Relaxed point defects in NaLi2Ge3SeS5 (P-1)

Each is one defect in a periodic cell, named by the atoms that it adds and removes. Nearby atoms may have rearranged, and its site needn't be the most stable one. Unless it was free, the lattice is the bulk crystal's, which may come from another functional.

Se in place of one S atom (Ge18Li12Na6S29Se7, charge -3, atomic moments summing to 0.7 μB), loosely relaxed in r2SCAN:
72
Lattice="-0.5751 -5.5707 -10.0083 -9.9842 -8.0156 0.0146 -10.2679 8.2792 0.0029" pbc="T T T"
Na -13.779 -5.361 -9.995
Na -7.365 -5.439 -9.876
S -9.638 -8.501 -9.437
Se -11.718 -11.101 -9.122
Se -8.281 -2.725 -9.115
Ge -3.918 -3.706 -9.016
Ge -17.328 -3.461 -8.969
Se -15.118 -2.83 -9.006
S -13.291 0.774 -9.046
S -16.488 -7.311 -8.942
Ge -10.402 -3.725 -8.882
Li -15.812 -0.411 -8.268
Li -11.775 -8.704 -8.144
Ge -10.115 -6.034 -7.962
Ge -4.19 -5.866 -7.983
Ge -17.642 -5.629 -7.955
Li -9.195 -0.6 -7.965
S -12.36 -6.383 -7.816
S -11.749 -2.308 -7.573
S -9.738 1.912 -7.552
S -6.231 -6.429 -7.514
S -5.055 -2.485 -7.496
S -18.56 -2.341 -7.412
Li -0.667 -3.942 -6.742
Li -7.503 -3.454 -6.564
Li -14.182 -3.28 -6.61
S -3.01 -5.363 -6.097
S -16.502 -5.136 -6.026
S -9.64 -4.88 -5.88
Se -10.913 -9.423 -5.661
S -8.111 -1.117 -5.704
Ge -4.246 -3.449 -5.57
Ge -11.199 -3.316 -5.639
Ge -17.858 -3.373 -5.488
S -14.783 -1.063 -5.538
Na -12.027 -6.636 -5.154
Na -5.343 -6.692 -4.94
Na -8.791 1.42 -4.897
S -12.964 -4.021 -4.551
Ge -9.843 -1.715 -4.513
S -6.01 -3.999 -4.404
Ge -2.868 -1.798 -4.374
Ge -16.483 -1.709 -4.353
S -9.526 3.976 -4.269
S -4.625 0.11 -3.971
S -11.092 0.039 -3.791
S -17.852 0.05 -3.839
Li -13.333 -1.651 -3.448
Li -20.146 -1.807 -3.315
Li -6.768 -1.456 -3.339
S -9.04 -2.923 -2.803
S -11.32 -7.092 -2.5
S -15.803 -2.757 -2.437
S -12.649 5.079 -2.402
S -7.859 0.799 -2.348
S -14.685 1.176 -2.349
Li -4.831 -4.574 -2.224
Li -12.169 -4.767 -2.148
Ge -3.403 0.363 -2.119
Ge -16.724 0.605 -1.915
Ge -9.913 0.252 -1.82
Li -8.64 3.179 -1.649
Se -12.499 -2.462 -1.12
Ge -10.205 -2.086 -1.037
Ge -3.556 -1.829 -1.05
S -4.497 2.001 -0.961
S -7.67 -6.048 -0.911
Se -5.75 -2.502 -0.866
Ge -17.024 -1.586 -0.917
S -10.965 2.041 -0.933
Se -9.24 5.748 -0.905
Na -0.086 0.016 -0.088

S in place of one Na atom (Ge18Li12Na5S31Se6, charge +1), loosely relaxed in r2SCAN:
72
Lattice="-0.5751 -5.5707 -10.0083 -9.9842 -8.0156 0.0146 -10.2679 8.2792 0.0029" pbc="T T T"
Na -10.553 -13.467 -9.938
Se -15.064 -2.751 -9.187
S -16.24 -7.305 -9.128
Ge -17.246 -3.437 -9.128
Se -8.36 -2.931 -9.075
Se -11.59 -10.958 -9.017
S -9.734 -7.464 -8.971
Ge -10.564 -3.627 -8.997
Ge -3.803 -3.639 -9.035
S -13.317 0.727 -8.947
Li -12.436 -8.566 -8.381
Ge -17.325 -5.651 -8.085
Ge -10.863 -5.788 -7.96
Ge -4.145 -5.807 -8.014
Li -15.826 -0.469 -8.017
Li -9.232 -0.96 -7.668
S -12.929 -6.276 -7.55
S -6.218 -6.271 -7.592
S -18.448 -2.263 -7.614
S -11.667 -2.355 -7.467
S -4.997 -2.446 -7.505
S -9.427 1.606 -7.474
Li -0.94 -3.574 -6.659
Li -14.166 -3.486 -6.687
Li -7.354 -3.875 -6.65
S -16.302 -5.016 -6.172
S -2.981 -5.305 -6.103
S -9.741 -5.263 -6.036
Ge -17.775 -3.352 -5.744
Ge -4.312 -3.513 -5.594
S -14.83 -1.181 -5.645
Ge -11.103 -3.49 -5.531
S -8.077 -1.285 -5.527
S -9.149 1.694 -5.411
S -11.003 -9.513 -5.287
Na -12.004 -6.784 -4.992
Na -5.276 -6.768 -5.038
S -9.649 3.631 -4.911
S -12.872 -4.095 -4.429
S -6.028 -4.096 -4.406
Ge -16.528 -1.732 -4.422
Ge -2.886 -2.02 -4.315
Ge -9.778 -1.875 -4.332
S -4.257 -0.225 -3.927
S -17.849 0.06 -3.938
S -11.293 -0.259 -3.802
Li -6.654 -1.781 -3.409
Li -13.413 -1.751 -3.347
Li -9.898 -9.227 -3.068
S -15.854 -2.838 -2.549
S -14.625 1.098 -2.483
S -8.058 1.065 -2.54
S -2.42 -3.124 -2.366
S -9.091 -2.954 -2.435
S -11.143 -7.127 -2.342
Li -11.862 -4.674 -2.102
Li -4.837 -4.69 -2.099
Ge -3.226 0.32 -1.961
Ge -10.049 0.444 -2.011
Ge -16.667 0.585 -2.037
Li -8.545 3.264 -1.52
S -7.614 -6.073 -1.031
Ge -16.947 -1.583 -1.005
S -4.34 2.063 -1.019
Se -5.811 -2.476 -0.917
Se -12.48 -2.446 -0.879
Ge -3.609 -1.843 -0.918
Ge -10.281 -1.728 -0.944
S -11.155 2.13 -0.939
Se -9.184 5.823 -0.862
Na -6.806 0.106 -0.106
Na -13.438 0.205 -0.051

S in place of one Na atom (Ge18Li12Na5S31Se6, charge +3), loosely relaxed in r2SCAN:
72
Lattice="-0.5751 -5.5707 -10.0083 -9.9842 -8.0156 0.0146 -10.2679 8.2792 0.0029" pbc="T T T"
Na -14.14 -5.42 -9.968
Se -11.352 -11.293 -9.449
Se -8.667 -2.156 -9.27
Ge -3.709 -3.76 -9.151
Ge -17.314 -3.524 -9.089
Se -15.131 -2.832 -9.104
S -16.387 -7.349 -9.013
Ge -10.739 -3.381 -8.983
S -13.396 0.5 -8.956
S -9.594 -7.242 -8.896
Ge -4.057 -5.918 -8.081
Ge -17.646 -5.703 -8.057
Li -15.742 -0.481 -8.079
Ge -10.735 -5.582 -7.919
Li -12.755 -8.412 -7.814
S -6.149 -6.218 -7.623
S -12.845 -5.931 -7.557
S -4.675 -2.414 -7.628
S -18.571 -2.342 -7.604
S -9.713 1.787 -7.609
S -11.782 -2.22 -7.339
Li -9.566 -0.627 -7.347
Li -10.701 4.026 -6.809
Li -14.203 -3.567 -6.666
S -2.862 -5.369 -6.207
Li -7.44 -3.772 -6.161
S -16.509 -5.156 -6.133
S -9.711 -5.069 -5.964
S -11.262 -9.2 -5.767
Ge -4.172 -3.582 -5.676
Ge -17.842 -3.358 -5.708
S -14.751 -1.18 -5.619
S -8.061 -1.331 -5.46
Ge -11.161 -3.364 -5.428
Na -12.144 -6.592 -5.047
Na -15.478 1.463 -5.024
Na -8.783 1.404 -4.947
Ge -2.854 -1.947 -4.49
Ge -16.484 -1.784 -4.485
S -9.577 4.134 -4.481
S -5.856 -4.155 -4.43
S -12.879 -4.017 -4.281
Ge -9.777 -1.819 -4.203
S -4.277 -0.201 -3.988
S -17.909 -0.062 -3.957
Li -9.851 -9.766 -3.869
S -11.153 -0.047 -3.789
Li -6.465 -1.871 -3.471
Li -13.556 -1.497 -3.337
S -2.146 -2.964 -2.557
S -15.908 -2.929 -2.541
Li -8.183 3.511 -2.537
S -11.023 -7.363 -2.413
S -14.727 0.779 -2.412
S -9.18 -2.907 -2.304
S -8.036 1.082 -2.249
Li -11.863 -4.427 -2.064
Ge -3.265 0.23 -2.015
Ge -16.837 0.458 -2.019
Ge -10.091 0.528 -1.849
Li -15.296 3.258 -1.805
S -7.458 -5.966 -1.133
S -4.161 2.106 -1.144
Se -5.693 -2.569 -1.042
Ge -3.49 -1.967 -1.001
Ge -16.963 -1.733 -0.928
S -11.361 2.149 -0.87
Ge -10.309 -1.659 -0.777
Se -9.069 5.093 -0.644
Se -12.431 -2.517 -0.512
S -10.482 -7.682 -0.441
Na -6.787 -0.086 -0.059

S in place of one Na atom (Ge18Li12Na5S31Se6, charge -1), loosely relaxed in r2SCAN:
72
Lattice="-0.5751 -5.5707 -10.0083 -9.9842 -8.0156 0.0146 -10.2679 8.2792 0.0029" pbc="T T T"
Na -14.144 -5.424 -9.993
Se -11.732 -10.685 -9.497
Ge -3.91 -3.564 -9.163
S -16.426 -7.294 -9.062
Se -15.147 -2.881 -9.069
S -9.73 -7.448 -9.009
Ge -10.537 -3.591 -9.024
Ge -17.376 -3.498 -9.034
Se -8.326 -2.985 -9.036
S -13.25 0.601 -9.006
S -10.86 -12.598 -8.829
Ge -3.804 -5.761 -8.106
Li -15.566 -0.396 -8.121
Ge -10.876 -5.763 -8.007
Ge -17.684 -5.702 -8.011
Li -8.814 -0.723 -7.896
Li -12.326 -8.707 -7.811
S -5.929 -6.226 -7.679
S -12.937 -6.28 -7.59
S -5.02 -2.455 -7.492
S -11.743 -2.393 -7.517
S -18.483 -2.235 -7.504
S -9.596 1.52 -7.433
Li -14.243 -3.547 -6.651
Li -7.367 -3.801 -6.638
Li -10.876 4.333 -6.56
S -9.773 -5.26 -6.062
S -2.919 -5.288 -6.056
S -16.465 -5.089 -6.126
S -11.28 -9.42 -5.64
Ge -4.369 -3.597 -5.596
Ge -11.115 -3.459 -5.597
Ge -17.841 -3.337 -5.614
S -14.736 -1.173 -5.63
S -7.929 -1.365 -5.504
Na -15.487 1.461 -5.07
Na -12.122 -6.725 -5.016
Na -8.632 1.362 -4.937
S -6.076 -4.229 -4.414
S -12.854 -4.013 -4.43
Ge -2.993 -1.987 -4.433
Ge -9.713 -1.888 -4.397
Ge -16.466 -1.739 -4.442
S -9.55 4.056 -4.42
S -17.828 0.036 -3.96
S -4.391 -0.254 -3.93
S -11.067 -0.096 -3.938
Li -6.558 -1.897 -3.385
Li -13.479 -1.546 -3.366
Li -20.198 -1.434 -3.203
S -11.213 -7.105 -2.494
S -9.147 -2.983 -2.463
S -2.276 -3.008 -2.52
S -15.818 -2.787 -2.515
S -14.629 0.966 -2.462
S -7.938 0.967 -2.352
Li -11.716 -4.674 -2.215
Li -8.578 3.443 -2.075
Ge -3.233 0.337 -2.016
Ge -9.994 0.428 -1.983
Ge -16.718 0.534 -2.011
Li -5.131 -4.932 -1.904
S -7.454 -5.932 -1.098
S -4.571 1.927 -1.066
Se -5.684 -2.55 -0.953
Ge -3.491 -1.843 -0.979
Ge -10.326 -1.744 -0.96
Ge -17.081 -1.633 -0.983
S -11.13 2.114 -0.975
Se -12.521 -2.419 -0.93
Se -9.243 5.661 -0.898
Na -6.72 -0.001 0.004

S in place of one Na atom (Ge18Li12Na5S31Se6, charge -3), loosely relaxed in r2SCAN:
72
Lattice="-0.5751 -5.5707 -10.0083 -9.9842 -8.0156 0.0146 -10.2679 8.2792 0.0029" pbc="T T T"
Na -14.126 -5.438 -9.951
S -9.65 -7.424 -9.121
Ge -10.581 -3.65 -9.077
Ge -17.321 -3.499 -9.068
Se -8.386 -3.016 -9.108
Se -15.119 -2.827 -9.057
Se -11.736 -10.946 -9.044
S -16.464 -7.357 -9.049
Ge -3.995 -3.494 -8.947
S -13.489 0.646 -8.652
Li -5.529 -8.574 -8.204
Ge -10.888 -5.84 -8.078
Ge -17.654 -5.684 -8.066
Li -9.011 -0.654 -8.079
Ge -4.194 -5.738 -7.934
Li -12.488 -8.975 -7.578
S -12.902 -6.478 -7.599
S -11.776 -2.408 -7.586
S -9.677 1.75 -7.616
S -6.302 -6.159 -7.473
S -18.566 -2.354 -7.532
S -4.982 -2.369 -7.179
Li -0.774 -3.859 -6.706
Li -7.305 -3.803 -6.68
Li -14.236 -3.37 -6.634
S -9.791 -5.251 -6.161
S -16.452 -5.122 -6.159
S -3.037 -5.293 -5.984
Ge -11.168 -3.487 -5.655
S -7.999 -1.361 -5.681
Ge -17.84 -3.388 -5.624
S -14.795 -1.08 -5.639
S -11.19 -9.552 -5.454
Ge -4.326 -3.516 -5.347
Na -8.692 1.324 -5.095
Na -12.038 -6.766 -4.986
Na -5.337 -6.751 -4.962
S -12.952 -3.994 -4.556
Ge -9.731 -1.893 -4.502
Ge -16.487 -1.741 -4.455
S -9.508 3.96 -4.403
S -6.085 -4.15 -4.226
Ge -2.868 -2.047 -4.127
S -11.034 -0.063 -4.02
S -17.884 -0.021 -3.95
S -3.957 -0.185 -3.59
Li -13.406 -1.532 -3.462
Li -20.087 -1.755 -3.311
Li -6.697 -1.842 -3.171
S -10.561 -6.164 -2.83
S -9.025 -2.882 -2.574
S -15.856 -2.82 -2.538
S -7.839 0.92 -2.52
S -14.725 0.945 -2.388
S -12.657 5.006 -2.287
Ge -9.908 0.433 -2.072
Li -8.331 3.347 -2.089
Ge -16.818 0.503 -1.98
S -10.381 -8.047 -1.924
Li -5.063 -4.766 -1.917
Ge -2.617 0.531 -1.639
Li -12.209 -4.79 -1.513
S -7.521 -5.957 -1.052
Se -12.46 -2.288 -1.088
Ge -10.244 -1.726 -1.057
S -11.093 2.085 -1.075
Ge -17.116 -1.704 -0.977
Se -9.223 5.433 -0.874
Se -5.756 -2.494 -0.775
Ge -3.498 -1.755 -0.849
S -4.719 2.637 -0.578
Na -6.472 0.25 -0.122

S in place of one Na atom (Ge18Li12Na5S31Se6, charge +2, atomic moments summing to 0.6 μB), relaxed in r2SCAN:
72
Lattice="-0.5751 -5.5707 -10.0083 -9.9842 -8.0156 0.0146 -10.2679 8.2792 0.0029" pbc="T T T"
Na -14.137 -5.422 -9.969
Se -11.324 -11.304 -9.421
Se -8.499 -2.543 -9.174
Ge -3.681 -3.757 -9.145
Ge -17.314 -3.495 -9.092
Se -15.126 -2.809 -9.12
S -16.412 -7.318 -9.027
Ge -10.644 -3.443 -8.981
S -9.627 -7.276 -8.888
S -13.409 0.497 -8.939
Ge -4.061 -5.914 -8.07
Ge -17.646 -5.676 -8.066
Li -15.738 -0.493 -8.023
Ge -10.795 -5.613 -7.916
Li -12.706 -8.448 -7.803
S -6.151 -6.23 -7.64
S -4.626 -2.373 -7.649
S -18.556 -2.322 -7.584
Li -9.438 -0.659 -7.594
S -9.717 1.82 -7.62
S -12.899 -5.996 -7.52
S -11.752 -2.253 -7.384
Li -10.685 4.008 -6.794
Li -14.183 -3.572 -6.687
Li -7.503 -3.625 -6.407
S -2.885 -5.352 -6.188
S -16.511 -5.138 -6.143
S -9.722 -5.096 -5.97
S -11.213 -9.219 -5.663
Ge -4.201 -3.552 -5.684
Ge -17.852 -3.356 -5.681
S -14.76 -1.179 -5.619
Ge -11.143 -3.37 -5.463
S -8.078 -1.262 -5.487
Na -5.263 -6.795 -5.026
Na -12.101 -6.6 -5.024
Na -8.82 1.412 -4.977
S -5.949 -4.097 -4.533
Ge -2.86 -1.954 -4.465
Ge -16.491 -1.777 -4.469
S -9.586 4.092 -4.474
S -12.856 -4.009 -4.288
Ge -9.782 -1.807 -4.243
S -4.257 -0.186 -3.963
S -17.9 -0.05 -3.948
S -11.184 -0.068 -3.789
Li -20.101 -1.609 -3.593
Li -6.527 -1.824 -3.48
Li -13.572 -1.507 -3.323
S -2.23 -3.017 -2.529
S -15.902 -2.886 -2.526
S -10.993 -7.41 -2.365
S -14.7 0.838 -2.433
Li -8.271 3.496 -2.365
S -9.177 -2.918 -2.346
S -8.034 1.022 -2.335
Li -11.819 -4.432 -2.088
Ge -3.243 0.217 -1.989
Ge -16.801 0.468 -2.01
Ge -10.084 0.503 -1.871
Li -5.056 -4.985 -1.815
S -7.439 -5.939 -1.141
S -4.119 2.111 -1.143
Se -5.747 -2.513 -1.041
Ge -3.53 -1.972 -0.972
Ge -17.039 -1.709 -0.933
S -11.309 2.125 -0.864
Ge -10.294 -1.678 -0.794
Se -9.16 5.329 -0.744
Se -12.42 -2.532 -0.525
S -10.43 -7.707 -0.391
Na -6.833 0.055 -0.021

S in place of one Na atom (Ge18Li12Na5S31Se6, charge -2, atomic moments summing to 0.6 μB), relaxed in r2SCAN:
72
Lattice="-0.5751 -5.5707 -10.0083 -9.9842 -8.0156 0.0146 -10.2679 8.2792 0.0029" pbc="T T T"
Se -11.756 -10.596 -9.473
Ge -4.126 -3.217 -9.251
S -9.633 -7.424 -9.087
S -16.385 -7.319 -9.086
Se -8.349 -2.962 -9.062
Se -15.12 -2.879 -9.095
Ge -10.544 -3.638 -9.025
Ge -17.344 -3.512 -9.043
S -13.351 0.757 -8.908
S -10.915 -12.507 -8.806
Ge -3.92 -5.505 -8.164
Li -15.649 -0.299 -8.184
Ge -10.841 -5.835 -8.028
Ge -17.645 -5.724 -8.031
Li -8.598 -0.742 -7.825
S -6.042 -6.04 -7.661
Li -12.664 -8.939 -7.55
S -12.892 -6.404 -7.624
S -11.77 -2.455 -7.526
S -18.44 -2.241 -7.52
S -9.546 1.456 -7.504
S -4.956 -2.293 -7.099
Li -7.204 -3.859 -6.689
Li -14.246 -3.524 -6.66
Li -0.749 -3.916 -6.51
S -9.767 -5.307 -6.076
S -2.969 -5.297 -6.08
S -16.432 -5.101 -6.142
S -14.787 -1.182 -5.67
S -11.229 -9.506 -5.572
Ge -11.121 -3.513 -5.611
Ge -17.862 -3.383 -5.629
S -7.901 -1.439 -5.471
Ge -4.342 -3.636 -5.404
Na -15.488 1.457 -5.115
Na -12.101 -6.781 -5.036
Na -8.62 1.3 -4.985
S -12.877 -4.059 -4.468
Ge -16.498 -1.759 -4.459
S -9.559 3.927 -4.482
Ge -9.716 -1.942 -4.405
Ge -2.894 -2.104 -4.302
S -6.053 -4.305 -4.241
S -4.326 -0.381 -3.968
S -11.071 -0.138 -3.978
S -17.812 0.051 -3.962
Li -6.531 -1.952 -3.369
Li -13.482 -1.532 -3.405
Li -9.99 -9.365 -3.067
S -11.17 -7.12 -2.516
S -9.127 -3.017 -2.477
S -15.785 -2.786 -2.546
S -14.587 0.944 -2.487
S -7.964 0.974 -2.383
S -12.431 5.302 -2.333
Li -11.947 -4.758 -2.165
Ge -3.231 0.35 -2.077
Li -8.618 3.431 -2.129
Ge -10.007 0.389 -2.011
Ge -16.673 0.531 -2.024
Li -5.105 -4.921 -1.875
S -4.541 2.007 -1.473
S -7.424 -5.948 -1.103
Se -12.518 -2.405 -0.991
Ge -10.307 -1.782 -0.986
Ge -17.044 -1.641 -1.011
S -11.154 2.056 -0.974
Se -9.214 5.683 -0.986
Se -5.666 -2.513 -0.902
Ge -3.474 -1.77 -0.919
Na -6.682 0.093 -0.073
Na -13.527 0.138 0.008

S in place of one Li atom (Ge18Li11Na6S31Se6, charge +1), loosely relaxed in r2SCAN:
72
Lattice="-0.5751 -5.5707 -10.0083 -9.9842 -8.0156 0.0146 -10.2679 8.2792 0.0029" pbc="T T T"
Na -14.059 -5.423 -9.975
Na -10.909 2.625 -9.99
S -13.162 0.706 -9.153
S -9.432 -7.284 -9.109
Ge -3.853 -3.78 -9.09
Se -8.384 -2.89 -9.071
Se -11.637 -11.134 -9.026
Ge -17.254 -3.453 -8.992
Ge -10.581 -3.526 -9.03
Se -15.04 -2.857 -8.989
S -16.497 -7.344 -8.889
Ge -4.137 -5.975 -8.106
Ge -10.618 -5.729 -8.024
Ge -17.629 -5.606 -7.95
Li -8.945 -0.564 -7.965
Li -15.897 -0.671 -7.82
S -12.264 -8.632 -7.703
S -6.163 -6.548 -7.64
S -5.193 -2.674 -7.628
S -9.716 1.889 -7.557
S -12.671 -6.517 -7.474
S -11.804 -2.401 -7.489
S -18.445 -2.197 -7.519
Li -10.926 4.067 -6.781
Li -7.512 -3.59 -6.627
Li -14.308 -3.388 -6.456
S -3.038 -5.4 -6.151
S -9.645 -5.156 -6.048
S -16.569 -5.081 -5.988
S -11.327 -9.224 -5.92
Ge -4.403 -3.609 -5.729
Ge -11.083 -3.409 -5.575
Ge -17.91 -3.273 -5.572
S -7.999 -1.193 -5.596
S -14.776 -1.161 -5.485
Na -5.338 -6.806 -5.003
Na -8.88 1.477 -4.979
Na -11.871 -6.593 -4.885
Ge -3.061 -1.917 -4.587
S -6.084 -4.143 -4.466
S -9.731 4.26 -4.476
S -12.8 -4.039 -4.4
Ge -9.712 -1.794 -4.409
Ge -16.506 -1.758 -4.316
S -4.302 -0.101 -4.056
S -11.121 -0.064 -3.906
S -17.889 -0.007 -3.817
Li -6.616 -1.79 -3.458
Li -13.379 -1.588 -3.275
Li -20.059 -1.528 -3.059
S -2.213 -2.918 -2.725
S -9.028 -2.885 -2.517
S -11.074 -7.194 -2.424
S -15.853 -2.843 -2.406
S -14.68 1.029 -2.386
S -7.955 1.089 -2.446
Li -5.22 -4.857 -2.101
Ge -3.18 0.328 -2.083
Li -11.804 -4.725 -1.971
Ge -9.977 0.484 -1.99
Li -8.59 3.457 -2.044
Ge -16.73 0.525 -1.912
Se -5.654 -2.523 -1.058
Ge -3.475 -1.856 -1.106
S -4.315 2.027 -1.102
S -7.546 -6.008 -0.96
Ge -10.186 -1.695 -0.964
S -11.192 2.11 -0.956
Ge -17.035 -1.647 -0.873
Se -12.366 -2.413 -0.824
Se -9.232 5.651 -0.801
Na -6.695 0.117 -0.067

S in place of one Li atom (Ge18Li11Na6S31Se6, charge +3), loosely relaxed in r2SCAN:
72
Lattice="-0.5751 -5.5707 -10.0083 -9.9842 -8.0156 0.0146 -10.2679 8.2792 0.0029" pbc="T T T"
Na -14.146 -5.14 -9.925
Se -11.799 -10.31 -9.329
Ge -3.868 -3.612 -9.18
Ge -10.522 -3.646 -9.074
Se -8.341 -2.936 -9.121
S -13.157 0.773 -9.104
S -9.57 -7.489 -9.032
S -16.381 -7.235 -8.889
Ge -17.47 -3.561 -8.94
Se -15.388 -2.679 -8.856
Ge -10.797 -5.827 -8.067
Ge -3.984 -5.816 -8.096
Li -9.23 -0.636 -8.022
Li -15.634 -0.297 -7.994
Li -13.072 -8.676 -7.755
Ge -17.672 -5.698 -7.834
S -12.888 -6.285 -7.681
S -6.055 -6.239 -7.679
S -11.763 -2.424 -7.61
S -4.991 -2.438 -7.576
S -9.765 1.88 -7.489
S -18.781 -2.388 -7.167
S -10.487 -11.312 -6.838
Li -7.531 -3.582 -6.652
Li -14.307 -3.538 -6.535
S -2.944 -5.298 -6.165
S -9.735 -5.257 -6.114
S -11.206 -9.548 -5.872
S -16.51 -5.211 -5.932
Ge -4.384 -3.613 -5.683
Ge -11.104 -3.465 -5.704
S -8.057 -1.21 -5.636
S -14.803 -1.112 -5.588
Ge -17.818 -3.483 -5.228
Na -12.012 -6.599 -5.064
Na -5.335 -6.761 -5.003
Na -8.979 1.392 -4.917
S -6.133 -4.092 -4.523
S -12.805 -4.011 -4.451
Ge -9.746 -1.892 -4.478
Ge -2.927 -2.146 -4.425
Ge -16.436 -1.724 -4.294
S -4.085 -0.224 -4.118
S -9.477 4.014 -3.992
S -11.224 -0.231 -3.89
S -17.878 -0.019 -3.821
Li -13.422 -1.655 -3.665
Li -6.71 -1.639 -3.448
Li -19.973 -1.645 -3.053
Li -11.267 -4.673 -2.57
S -9.098 -3.049 -2.571
S -11.023 -7.143 -2.459
S -12.431 5.243 -2.514
S -15.63 -2.695 -2.381
S -8.036 0.752 -2.395
S -14.752 1.217 -2.351
Li -5.26 -4.735 -2.129
Ge -3.109 0.353 -2.096
Ge -10.11 0.327 -1.986
Ge -16.762 0.566 -1.898
Li -8.399 3.269 -1.811
Se -5.656 -2.445 -1.051
Ge -3.466 -1.811 -1.078
S -4.394 1.983 -1.139
S -11.193 2.019 -0.982
S -7.763 -6.085 -0.875
Ge -10.169 -1.88 -0.946
Se -12.277 -3.053 -0.763
Ge -16.942 -1.605 -0.85
Se -9.114 5.653 -0.728
Na -6.739 0.063 -0.036
Na -20.189 0.227 0.008

S in place of one Li atom (Ge18Li11Na6S31Se6, charge -1), loosely relaxed in r2SCAN:
72
Lattice="-0.5751 -5.5707 -10.0083 -9.9842 -8.0156 0.0146 -10.2679 8.2792 0.0029" pbc="T T T"
Na -14.037 -5.309 -9.968
Na -10.925 2.45 -9.94
Se -12.061 -9.891 -9.591
S -16.309 -7.358 -9.077
S -9.636 -7.306 -9.082
Ge -17.253 -3.518 -9.058
Se -15.067 -2.799 -9.123
Ge -10.503 -3.56 -9.015
Se -8.294 -2.946 -9.023
Ge -3.715 -3.697 -8.873
S -13.398 0.659 -8.841
S -1.538 -3.798 -8.347
Ge -17.513 -5.718 -8.051
Ge -10.846 -5.734 -7.995
Li -16.019 -0.558 -7.98
Ge -4.284 -5.883 -7.893
Li -8.84 -0.709 -7.865
S -18.432 -2.281 -7.58
S -9.521 1.641 -7.613
S -6.374 -6.366 -7.505
S -12.892 -6.281 -7.533
S -11.709 -2.336 -7.517
Li -12.592 -8.771 -7.399
S -4.872 -2.495 -7.309
Li -14.182 -3.501 -6.655
Li -7.357 -3.836 -6.591
S -16.414 -5.105 -6.126
S -9.749 -5.206 -6.044
S -3.159 -5.559 -5.929
Ge -17.883 -3.392 -5.655
S -14.807 -1.153 -5.651
Ge -11.081 -3.399 -5.593
S -7.888 -1.322 -5.559
S -11.215 -9.283 -5.381
Ge -4.283 -3.664 -5.423
Na -5.46 -6.81 -4.968
Na -8.653 1.392 -5.041
Na -12.056 -6.668 -4.863
Ge -16.496 -1.81 -4.454
S -12.827 -3.951 -4.429
Ge -9.662 -1.82 -4.423
S -9.511 3.995 -4.393
S -6.072 -4.147 -4.273
Ge -2.905 -2.026 -4.268
S -10.966 0.016 -3.995
S -17.879 -0.062 -3.903
S -4.352 -0.288 -3.806
Li -13.429 -1.367 -3.509
Li -20.035 -1.737 -3.398
Li -6.57 -1.798 -3.319
S -15.808 -2.885 -2.534
S -9.074 -2.895 -2.491
S -14.656 0.97 -2.455
S -7.795 1.035 -2.452
S -12.588 5.185 -2.326
S -11.227 -7.066 -2.229
Li -8.287 3.488 -2.237
Li -11.833 -4.613 -2.137
Li -5.087 -4.851 -1.957
Ge -16.714 0.467 -1.996
Ge -9.86 0.551 -2.046
Ge -3.269 0.299 -1.856
Se -12.461 -2.108 -1.117
S -7.542 -6.083 -1.032
Ge -16.987 -1.706 -0.977
Ge -10.215 -1.595 -1.026
S -11.047 2.169 -0.991
Se -5.773 -2.537 -0.851
Ge -3.565 -1.888 -0.855
Se -9.175 5.579 -0.94
S -4.463 1.889 -0.819
Na -6.743 0.079 0.004

S in place of one Li atom (Ge18Li11Na6S31Se6, charge -3), loosely relaxed in r2SCAN:
72
Lattice="-0.5751 -5.5707 -10.0083 -9.9842 -8.0156 0.0146 -10.2679 8.2792 0.0029" pbc="T T T"
Na -7.424 -5.504 -9.969
Na -11.067 2.5 -9.993
Ge -3.685 -2.873 -9.18
S -16.409 -7.434 -9.071
Ge -17.267 -3.561 -9.073
Se -8.403 -2.878 -9.09
Se -15.103 -2.814 -9.09
Ge -10.596 -3.549 -8.957
S -13.377 0.912 -8.954
S -9.65 -7.212 -8.834
Ge -4.048 -5.316 -8.183
S -11.598 -10.264 -8.141
Ge -17.561 -5.755 -8.073
Li -15.648 -0.199 -8.097
Ge -10.947 -5.681 -7.906
Li -9.037 -0.684 -7.88
S -6.084 -6.028 -7.599
S -9.634 1.747 -7.629
S -13.032 -6.067 -7.527
S -18.497 -2.439 -7.523
S -11.786 -2.278 -7.477
S -5.08 -2.382 -7.287
Li -14.038 -3.778 -6.799
Li -7.193 -3.787 -6.708
Li -0.676 -3.57 -6.301
S -16.422 -5.268 -6.137
S -2.897 -5.185 -6.121
S -9.862 -5.166 -5.959
S -14.703 -1.092 -5.714
Ge -17.729 -3.46 -5.642
S -8.079 -1.3 -5.629
Ge -4.274 -3.486 -5.517
Ge -11.212 -3.39 -5.538
Na -5.146 -6.707 -5.109
S -11.062 -9.296 -5.032
Na -8.816 1.317 -4.961
Na -12.192 -6.725 -4.899
Ge -16.358 -1.791 -4.522
S -12.986 -3.969 -4.424
Ge -9.792 -1.834 -4.409
S -9.424 3.969 -4.401
S -5.974 -4.121 -4.29
Ge -2.935 -1.983 -4.211
S -4.476 -0.346 -3.956
S -17.75 -0.051 -3.982
S -11.162 -0.108 -3.855
Li -19.791 -1.779 -3.373
Li -13.363 -1.486 -3.385
Li -6.762 -1.745 -3.253
S -9.041 -2.937 -2.611
S -15.706 -2.848 -2.598
S -14.554 1.045 -2.507
S -8.023 0.73 -2.383
S -2.581 -3.126 -2.257
S -11.607 -6.995 -2.097
Li -4.797 -4.648 -2.084
Ge -16.589 0.468 -2.061
Li -12.472 -4.689 -1.984
Ge -3.705 0.403 -1.922
Ge -10.043 0.113 -1.813
Li -8.618 3.059 -1.741
S -5.085 1.914 -1.29
S -7.55 -6.224 -1.053
Ge -16.925 -1.704 -1.057
Se -12.646 -2.314 -0.956
S -11.07 2.061 -0.969
Se -9.148 5.65 -0.999
Ge -3.768 -1.779 -0.854
Se -5.914 -2.624 -0.709
Ge -10.323 -2.213 -0.748
Se -9.991 -4.603 -0.066
Na -13.361 0.29 -0.052
